Relaxed structures from a DFT study of self-trapped holes (a peroxide at charge +2) in amorphous In-Ga-Zn oxide (In:Ga:Zn = 4:1:1)

They can include metastable forms and reference structures, such as a clean host or a free molecule. Learned potentials proposed many of the starting structures, and made any amorphous part.

A periodic cell (Ga12In48O102Zn12, charge +2), relaxed in r2SCAN:
174
Lattice="13.1759 0 0 0 13.1759 0 0 0 13.1759" pbc="T T T"
In 7.981 10.429 0.068
O 1.674 6.573 0.184
In 10.754 12.477 0.19
O 2.615 1.472 0.369
O 3.991 11.124 0.468
In 7.62 7.248 0.65
O 6.277 8.902 0.591
O 11.989 10.831 0.583
O 5.064 0.761 0.739
O 11.813 1.128 0.726
O 9.193 5.894 0.66
O 1.238 9.265 0.656
O 12.071 4.817 0.904
O 1.295 12.405 0.859
O 8.018 1.314 1.081
O 12.326 7.395 1.088
In 11.002 8.983 1.053
O 8.954 8.955 1.171
O 6.566 11.566 1.166
O 0.923 3.048 1.284
Ga 0.461 10.88 1.407
O 9.254 11.795 1.409
O 4.313 3.479 1.465
In 3.259 12.905 1.529
O 3.932 6.53 1.674
In 6.08 2.301 1.808
Ga 2.631 2.722 1.945
In 2.175 7.71 1.989
In 5.193 10.085 2.019
In 12.169 2.969 2.117
Zn 7.614 12.84 2.197
Ga 12.389 6.018 2.413
Zn 9.017 2.212 2.48
In 8.916 5.207 2.611
O 7.306 6.59 2.694
O 7.465 3.562 2.759
O 10.269 3.573 2.799
O 3.416 9.129 2.862
O 3.15 1.259 3.107
In 4.337 5.119 3.06
O 11.128 9.448 3.111
O 0.785 6.786 3.158
O 0.796 10.712 3.199
O 4.103 11.785 3.226
O 10.743 6.319 3.347
In 9.508 10.767 3.258
O 6.438 0.958 3.481
O 2.557 3.932 3.45
O 9.308 0.744 3.642
O 12.334 1.579 3.628
O 12.72 4.483 3.687
O 5.917 9.077 3.804
Zn 2.595 10.656 3.842
O 7.738 11.585 3.938
Ga 7.198 7.739 4.086
O 11.078 11.88 4.142
Ga 11.005 0.501 4.322
O 8.598 8.95 4.396
In 4.811 0.129 4.453
In 1.385 5.381 4.534
In 10.445 8 4.51
O 5.186 4.114 4.62
Zn 10.808 4.582 4.578
Zn 4.185 8.339 4.669
In 12.549 10.512 4.681
O 3.589 6.388 4.796
In 2.597 2.294 4.889
In 7.162 3.564 4.856
O 8.837 4.917 4.858
In 7.901 0.243 5.123
In 12.775 2.591 5.446
O 12.232 8.556 5.425
In 6.787 10.361 5.371
O 2.429 9.046 5.545
O 1.081 1.032 5.606
O 6.806 7.01 5.766
O 2.595 10.515 5.846
O 4.17 1.481 5.913
O 1.388 3.692 5.874
O 6.084 12.364 5.923
O 11.143 1.389 5.963
O 7.756 2.053 6.091
O 11.757 4.305 6.264
O 5.13 9.456 6.338
In 4.791 5.283 6.378
O 1.019 6.253 6.459
O 10.037 7.19 6.532
O 12.899 11.39 6.521
O 9.108 12.655 6.609
In 8.364 5.769 6.755
O 6.674 4.458 6.926
In 12.279 7.149 6.887
In 2.253 7.737 7.21
O 7.798 9.683 7.226
In 0.871 13.018 7.205
O 10.328 10.007 7.308
Zn 3.864 10.497 7.421
Zn 1.58 4.592 7.557
O 4.377 6.947 7.606
In 6.199 8.126 7.577
Ga 4.002 2.002 7.7
O 3.688 3.879 7.737
Ga 9.3 8.516 7.685
In 10.405 0.801 7.75
Zn 12.162 10.174 7.795
Ga 9.006 11.27 7.78
Zn 6.051 12.768 7.822
In 7.462 2.805 8.016
O 9.321 4.343 8.014
Ga 11.182 4.397 7.987
O 0.174 8.464 8.241
O 5.725 1.483 8.347
O 2.619 1.062 8.44
O 7.951 7.112 8.444
O 12.516 0.823 8.472
O 11.972 5.976 8.541
O 2.898 9.169 8.6
O 4.588 11.745 8.71
O 1.212 11.852 8.849
O 7.545 11.877 8.943
O 10.3 12.191 9.008
O 8.965 1.596 9.075
O 2.15 6.357 9.089
O 1.232 3.872 9.295
O 11.395 3.208 9.371
O 9.908 8.408 9.474
O 5.67 8.764 9.579
In 3.836 7.592 9.701
In 1.191 9.892 9.665
Zn 6.046 10.751 9.661
In 0.227 6.746 9.832
In 0.088 2.306 9.878
In 3.154 4.34 9.938
O 12.285 10.487 9.931
In 2.87 12.747 9.932
O 7.349 3.637 10.001
In 12.385 12.548 10.028
In 9.445 3.643 10.142
Ga 8.777 7.121 10.196
Zn 5.787 1.414 10.29
In 8.888 12.911 10.396
O 4.51 5.804 10.57
O 4.691 3.049 10.653
O 9.655 5.65 10.862
In 10.62 9.703 10.887
O 0.802 0.502 10.962
O 2.442 10.972 10.968
O 0.944 8.336 11.106
O 4.381 0.343 11.225
In 6.172 4.631 11.321
O 10.908 0.231 11.437
O 7.251 0.589 11.457
O 7.998 7.978 11.632
O 6.393 10.701 11.59
O 12.791 6.002 11.697
In 5.975 8.515 11.702
O 9.426 11.158 11.811
O 12.937 2.833 11.922
O 3.869 8.17 11.86
O 9.427 2.794 12.068
O 2.752 4.279 12.154
O 11.257 8.256 12.2
Zn 11.161 2.085 12.266
In 4.182 2.337 12.545
In 2.784 9.837 12.548
Ga 7.856 1.994 12.555
In 10.842 6.044 12.611
In 5.543 12.352 12.587
O 6.022 6.235 12.663
Ga 0.239 7.682 12.71
O 6.371 3.07 12.821
In 3.789 6.128 12.791
In 0.734 4.538 12.876
In 0.644 1.061 13.032

A periodic cell (Ga12In48O102Zn12, charge +2), relaxed in HSE06:
174
Lattice="13.1759 0 0 0 13.1759 0 0 0 13.1759" pbc="T T T"
In 7.985 10.419 0.068
O 1.675 6.594 0.174
In 10.763 12.473 0.216
O 2.61 1.473 0.365
O 3.99 11.113 0.467
O 9.199 5.881 0.637
In 7.614 7.222 0.612
O 6.27 8.88 0.577
O 11.995 10.835 0.594
O 5.06 0.743 0.738
O 11.814 1.123 0.742
O 1.27 9.285 0.65
O 12.091 4.857 0.907
O 1.295 12.418 0.875
O 8.018 1.311 1.086
O 12.352 7.446 1.105
O 8.962 8.913 1.073
In 10.997 8.996 1.056
O 6.569 11.54 1.153
O 0.921 3.048 1.281
Ga 0.474 10.881 1.405
O 9.264 11.779 1.419
O 4.316 3.446 1.487
In 3.253 12.902 1.528
O 3.9 6.49 1.682
In 6.092 2.296 1.807
Ga 2.625 2.707 1.949
In 2.176 7.709 1.978
In 5.195 10.065 2.004
In 12.188 3.008 2.14
Zn 7.597 12.826 2.191
Ga 12.397 6.055 2.413
Zn 9.019 2.211 2.496
In 8.931 5.215 2.591
O 7.358 6.616 2.675
O 7.475 3.558 2.759
O 10.274 3.587 2.772
O 3.43 9.113 2.851
O 3.111 1.242 3.107
In 4.306 5.094 3.071
O 11.104 9.477 3.104
O 0.812 6.783 3.155
O 0.8 10.708 3.199
O 4.097 11.795 3.218
O 10.745 6.35 3.34
In 9.539 10.827 3.297
O 6.43 0.941 3.461
O 2.544 3.909 3.463
O 9.321 0.755 3.671
O 12.321 1.636 3.664
O 12.715 4.525 3.681
O 5.932 9.088 3.793
Zn 2.607 10.641 3.831
O 7.757 11.6 3.955
Ga 7.225 7.759 4.066
O 11.116 11.907 4.16
Ga 11.017 0.524 4.345
In 4.81 0.132 4.441
O 8.613 8.976 4.383
In 1.38 5.376 4.536
In 10.448 8.025 4.5
O 5.215 4.14 4.613
Zn 10.818 4.605 4.565
Zn 4.201 8.312 4.656
In 12.574 10.532 4.69
In 7.178 3.598 4.849
O 8.846 4.932 4.848
O 3.591 6.358 4.807
In 2.551 2.265 4.886
In 7.895 0.261 5.126
O 12.22 8.588 5.419
In 6.794 10.366 5.364
In 12.762 2.591 5.498
O 2.463 9.004 5.555
O 1.053 1.04 5.654
O 6.847 7.038 5.75
O 2.607 10.443 5.826
O 4.143 1.478 5.885
O 1.379 3.694 5.871
O 6.081 12.368 5.905
O 11.155 1.368 6
O 7.717 2.071 6.077
O 11.732 4.279 6.267
O 5.156 9.447 6.33
In 4.784 5.256 6.383
O 1.009 6.264 6.451
O 10.053 7.217 6.529
O 12.933 11.392 6.528
O 9.084 12.674 6.623
In 8.376 5.788 6.737
O 6.686 4.481 6.917
In 12.291 7.193 6.886
In 2.264 7.711 7.212
O 7.803 9.696 7.215
In 0.853 13.032 7.25
O 10.322 10.027 7.345
Zn 3.868 10.453 7.414
Zn 1.583 4.589 7.564
O 4.387 6.934 7.593
In 6.209 8.117 7.558
Ga 4.006 1.99 7.679
O 3.698 3.862 7.735
Ga 9.299 8.529 7.687
In 10.387 0.806 7.77
Zn 12.158 10.209 7.809
Ga 8.997 11.284 7.784
Zn 6.056 12.765 7.811
In 7.454 2.825 8.006
O 9.317 4.376 8.014
Ga 11.172 4.426 7.99
O 5.729 1.486 8.341
O 0.163 8.482 8.253
O 2.66 1.009 8.422
O 7.961 7.124 8.419
O 12.5 0.826 8.51
O 12.006 5.99 8.516
O 2.888 9.137 8.604
O 4.603 11.716 8.69
O 1.22 11.854 8.87
O 7.547 11.878 8.95
O 10.288 12.219 9.018
O 8.951 1.619 9.063
O 2.136 6.344 9.084
O 1.265 3.806 9.286
O 11.382 3.238 9.374
O 9.879 8.423 9.49
O 5.666 8.746 9.563
In 3.848 7.563 9.684
In 1.191 9.898 9.666
Zn 6.062 10.733 9.653
In 0.225 6.77 9.83
In 0.047 2.324 9.913
O 12.28 10.512 9.949
In 2.927 12.7 9.892
O 7.336 3.671 9.987
In 3.145 4.317 9.96
In 9.429 3.648 10.136
In 12.363 12.563 10.064
Ga 8.77 7.105 10.176
Zn 5.783 1.407 10.288
In 8.884 12.901 10.409
O 4.499 5.782 10.556
O 4.671 3.03 10.685
O 9.676 5.653 10.841
In 10.633 9.692 10.893
O 0.732 0.522 10.994
O 2.466 10.957 10.955
O 0.921 8.352 11.1
O 4.394 0.31 11.217
In 6.148 4.61 11.327
O 10.868 0.214 11.473
O 7.262 0.586 11.453
O 7.933 7.895 11.603
O 6.385 10.691 11.591
O 12.794 6.015 11.691
In 5.962 8.526 11.692
O 3.872 8.16 11.843
O 9.416 11.126 11.803
O 12.912 2.857 11.944
O 9.412 2.787 12.05
O 2.737 4.302 12.162
O 11.266 8.253 12.204
Zn 11.144 2.078 12.294
In 2.798 9.829 12.534
Ga 7.856 1.981 12.559
In 4.192 2.308 12.565
In 10.842 6.053 12.593
In 5.531 12.33 12.592
O 5.988 6.179 12.685
Ga 0.233 7.688 12.707
O 6.364 3.043 12.819
In 3.784 6.125 12.796
In 0.729 4.552 12.88
In 0.634 1.074 13.047

A periodic cell (Ga12In48O102Zn12, charge +1, net moment 1 μB), relaxed in r2SCAN:
174
Lattice="13.1759 0 0 0 13.1759 0 0 0 13.1759" pbc="T T T"
In 7.975 10.412 0.068
O 1.633 6.603 0.173
In 10.759 12.469 0.182
O 2.603 1.483 0.356
O 3.966 11.11 0.434
O 6.252 8.878 0.608
O 1.202 9.266 0.644
O 11.823 1.12 0.731
O 9.159 5.857 0.656
In 7.6 7.229 0.654
O 11.999 10.851 0.65
O 5.04 0.729 0.755
O 1.3 12.403 0.831
O 12.037 4.796 0.888
In 10.994 9.01 1.036
O 7.938 1.274 1.137
O 12.255 7.368 1.057
O 8.952 8.92 1.142
O 6.549 11.534 1.158
O 0.903 3.073 1.283
Ga 0.494 10.891 1.439
O 9.25 11.785 1.408
O 4.307 3.446 1.498
In 3.245 12.891 1.565
O 3.894 6.531 1.655
In 6.002 2.196 1.944
Ga 2.595 2.712 1.942
In 2.145 7.726 1.99
In 5.142 10.082 2.013
In 12.165 2.944 2.138
Zn 7.53 12.793 2.247
Ga 12.346 6.007 2.398
Zn 8.989 2.165 2.497
In 8.89 5.16 2.611
O 7.28 6.545 2.697
O 7.431 3.491 2.803
O 10.242 3.529 2.794
O 3.38 9.137 2.872
In 4.324 5.123 3.033
O 3.045 1.253 3.085
O 0.75 6.78 3.133
O 11.1 9.445 3.11
O 0.869 10.713 3.22
O 4.09 11.722 3.183
O 10.691 6.298 3.322
In 9.528 10.816 3.274
O 2.547 3.956 3.444
O 6.28 0.812 3.583
O 9.268 0.688 3.653
O 12.31 1.59 3.685
O 12.671 4.506 3.665
O 5.898 9.038 3.795
O 7.734 11.555 3.945
Ga 7.173 7.702 4.082
Zn 2.612 10.658 4.141
O 11.099 11.874 4.202
Ga 10.97 0.503 4.344
O 8.565 8.928 4.393
In 1.326 5.356 4.511
In 10.402 7.966 4.491
O 5.193 4.175 4.611
Zn 10.806 4.525 4.588
Zn 4.181 8.36 4.632
In 12.551 10.429 4.606
In 4.636 13.052 4.707
O 3.601 6.416 4.786
In 2.611 2.299 4.872
In 7.144 3.559 4.894
O 8.837 4.9 4.869
In 7.832 0.24 5.144
O 12.222 8.472 5.354
O 2.473 9.02 5.414
In 6.834 10.316 5.373
O 1.111 1.036 5.621
In 12.779 2.491 5.585
O 6.797 7.003 5.778
O 3.073 11.764 5.835
O 4.252 1.591 5.878
O 1.372 3.68 5.86
O 11.04 1.424 5.962
O 6.153 12.299 6.022
O 7.781 2.059 6.113
O 11.758 4.274 6.295
O 5.139 9.468 6.321
In 4.797 5.306 6.376
O 1.038 6.244 6.441
O 13.171 11.18 6.425
O 10.026 7.185 6.531
O 9.095 12.649 6.612
In 8.358 5.769 6.765
O 6.668 4.455 6.939
In 12.292 7.127 6.858
In 1.41 12.701 6.912
In 2.267 7.78 7.107
O 7.822 9.671 7.24
O 10.36 10.008 7.28
Zn 3.892 10.631 7.293
Zn 1.612 4.591 7.536
O 4.373 6.97 7.585
In 6.196 8.14 7.587
Ga 4.059 2.027 7.676
O 3.7 3.9 7.74
Ga 9.324 8.518 7.685
Zn 12.204 10.172 7.729
In 10.392 0.793 7.769
Ga 9.019 11.268 7.791
Zn 6.09 12.761 7.903
In 7.491 2.816 8.038
O 9.304 4.347 8.032
Ga 11.164 4.419 8.014
O 0.198 8.455 8.193
O 2.728 0.99 8.356
O 5.768 1.497 8.365
O 12.432 0.916 8.483
O 11.949 6.014 8.535
O 7.951 7.115 8.452
O 2.918 9.226 8.482
O 4.621 11.738 8.761
O 1.216 11.885 8.796
O 7.575 11.853 8.988
O 10.298 12.159 9.014
O 8.975 1.602 9.112
O 2.15 6.375 9.07
O 1.24 3.867 9.272
O 11.384 3.329 9.469
O 9.886 8.444 9.485
O 5.662 8.75 9.588
In 1.224 9.903 9.595
In 3.81 7.619 9.658
Zn 6.045 10.735 9.685
In 0.232 6.763 9.809
In 0.053 2.327 9.856
In 3.145 4.355 9.941
O 12.323 10.505 9.86
In 12.464 12.575 9.908
In 2.877 12.772 9.932
O 7.343 3.663 10.017
In 9.429 3.661 10.2
Ga 8.764 7.144 10.206
Zn 5.793 1.423 10.308
In 8.915 12.916 10.421
O 4.502 5.826 10.552
O 4.671 3.054 10.665
In 10.665 9.76 10.844
O 0.859 0.518 10.921
O 9.648 5.681 10.885
O 2.44 10.976 10.928
O 0.952 8.363 11.074
O 4.389 0.353 11.239
In 6.142 4.628 11.338
O 10.95 0.211 11.428
O 7.252 0.577 11.479
O 7.97 7.97 11.644
O 6.397 10.677 11.609
O 12.775 6.022 11.677
In 5.946 8.498 11.718
O 3.836 8.182 11.832
O 9.443 11.153 11.827
O 12.934 2.818 11.918
O 9.4 2.754 12.111
O 2.726 4.311 12.149
O 11.31 8.321 12.172
Zn 11.156 2.067 12.263
In 2.736 9.843 12.52
Ga 7.815 1.974 12.613
In 4.201 2.326 12.571
In 10.836 6.06 12.635
In 5.524 12.331 12.589
O 5.986 6.237 12.671
Ga 0.202 7.71 12.677
O 6.342 3.063 12.836
In 3.745 6.154 12.768
In 0.706 4.547 12.869
In 0.649 1.052 12.994

A periodic cell (Ga12In48O102Zn12, charge +1, net moment 1 μB), relaxed in HSE06:
174
Lattice="13.1759 0 0 0 13.1759 0 0 0 13.1759" pbc="T T T"
In 7.981 10.412 0.07
O 1.644 6.623 0.169
In 10.771 12.46 0.199
O 2.601 1.488 0.345
O 3.965 11.097 0.43
O 9.178 5.864 0.641
In 7.602 7.215 0.626
O 6.249 8.862 0.603
O 1.239 9.283 0.637
O 12.008 10.848 0.649
O 11.833 1.111 0.741
O 5.04 0.715 0.759
O 1.306 12.412 0.839
O 12.06 4.835 0.884
In 10.994 9.019 1.038
O 7.929 1.275 1.141
O 12.285 7.413 1.067
O 8.962 8.902 1.071
O 6.553 11.515 1.149
O 0.903 3.077 1.278
Ga 0.506 10.89 1.428
O 9.261 11.775 1.412
O 4.312 3.413 1.521
In 3.245 12.894 1.558
O 3.875 6.487 1.667
Ga 2.591 2.7 1.94
In 6.013 2.191 1.954
In 2.16 7.721 1.979
In 5.141 10.068 2.007
In 12.185 2.974 2.156
Zn 7.508 12.783 2.252
Ga 12.361 6.04 2.395
Zn 8.99 2.17 2.504
In 8.917 5.172 2.593
O 7.342 6.575 2.681
O 7.446 3.495 2.798
O 10.253 3.542 2.763
O 3.395 9.105 2.891
O 2.989 1.233 3.075
In 4.294 5.096 3.057
O 0.784 6.781 3.138
O 11.087 9.467 3.104
O 0.861 10.703 3.213
O 4.105 11.736 3.159
O 10.703 6.324 3.315
In 9.537 10.844 3.292
O 2.538 3.928 3.457
O 6.272 0.801 3.576
O 12.671 4.544 3.649
O 9.269 0.71 3.678
O 12.292 1.639 3.719
O 5.935 9.064 3.779
O 7.75 11.567 3.964
Ga 7.212 7.731 4.06
Zn 2.626 10.665 4.072
O 11.112 11.894 4.184
Ga 10.97 0.517 4.353
O 8.597 8.951 4.383
In 1.319 5.338 4.509
In 10.416 7.982 4.483
O 5.23 4.182 4.602
Zn 10.824 4.532 4.58
Zn 4.223 8.29 4.613
In 12.551 10.455 4.605
In 4.636 13.035 4.708
O 3.6 6.377 4.809
In 2.567 2.26 4.862
In 7.171 3.587 4.883
O 8.855 4.913 4.859
In 7.823 0.255 5.147
O 12.225 8.499 5.341
In 6.824 10.319 5.367
O 2.426 9.016 5.473
In 12.768 2.454 5.644
O 1.099 1.02 5.664
O 1.352 3.664 5.849
O 6.838 7.039 5.76
O 3.081 11.725 5.82
O 4.216 1.573 5.855
O 11.056 1.365 5.997
O 6.146 12.294 6.015
O 7.747 2.074 6.104
O 11.737 4.213 6.3
O 5.12 9.441 6.3
In 4.792 5.265 6.372
O 1.031 6.245 6.432
O 13.143 11.205 6.42
O 10.043 7.211 6.528
O 9.053 12.668 6.634
In 8.371 5.79 6.746
O 6.683 4.481 6.928
In 12.311 7.188 6.863
In 1.443 12.648 6.891
In 2.311 7.689 7.156
O 7.804 9.68 7.224
O 10.339 10.025 7.304
Zn 3.917 10.628 7.301
Zn 1.606 4.551 7.531
O 4.391 6.937 7.585
In 6.196 8.132 7.566
Ga 4.062 2.008 7.656
O 3.701 3.879 7.732
Ga 9.31 8.529 7.683
Zn 12.183 10.224 7.744
In 10.366 0.791 7.793
Ga 9.002 11.28 7.797
Zn 6.102 12.762 7.903
In 7.489 2.841 8.03
O 9.302 4.379 8.027
Ga 11.156 4.445 8.013
O 0.177 8.476 8.22
O 2.766 0.947 8.345
O 5.774 1.506 8.358
O 7.96 7.133 8.429
O 11.992 6.023 8.499
O 2.912 9.192 8.472
O 12.376 0.95 8.555
O 4.638 11.726 8.76
O 1.214 11.886 8.792
O 7.576 11.85 9.002
O 10.28 12.175 9.021
O 8.96 1.627 9.109
O 2.142 6.384 9.073
O 1.268 3.822 9.269
O 11.374 3.389 9.489
O 9.859 8.467 9.494
O 5.662 8.733 9.576
In 1.223 9.907 9.582
In 3.829 7.603 9.666
Zn 6.057 10.721 9.687
In 0.226 6.791 9.809
In 0.014 2.356 9.888
O 12.318 10.535 9.877
In 12.464 12.593 9.931
In 2.885 12.76 9.924
O 7.338 3.712 10
In 3.14 4.335 9.961
In 9.416 3.678 10.2
Ga 8.76 7.14 10.19
Zn 5.782 1.411 10.303
In 8.916 12.91 10.434
O 4.489 5.806 10.545
O 4.654 3.039 10.692
In 10.674 9.755 10.849
O 0.838 0.528 10.935
O 9.667 5.695 10.871
O 2.449 10.965 10.908
O 0.939 8.381 11.07
O 4.395 0.326 11.241
In 6.123 4.613 11.342
O 10.928 0.194 11.457
O 7.262 0.576 11.472
O 7.922 7.912 11.623
O 6.392 10.669 11.616
O 12.785 6.038 11.673
In 5.94 8.508 11.718
O 3.844 8.178 11.823
O 9.439 11.132 11.823
O 12.92 2.826 11.937
O 9.387 2.748 12.095
O 2.709 4.34 12.151
O 11.312 8.32 12.176
Zn 11.14 2.055 12.288
In 2.748 9.842 12.499
Ga 7.813 1.965 12.615
In 4.221 2.295 12.588
In 10.844 6.078 12.618
In 5.516 12.312 12.597
O 5.963 6.201 12.681
Ga 0.212 7.718 12.678
O 6.336 3.045 12.826
In 3.747 6.148 12.777
In 0.703 4.558 12.87
In 0.647 1.058 12.999
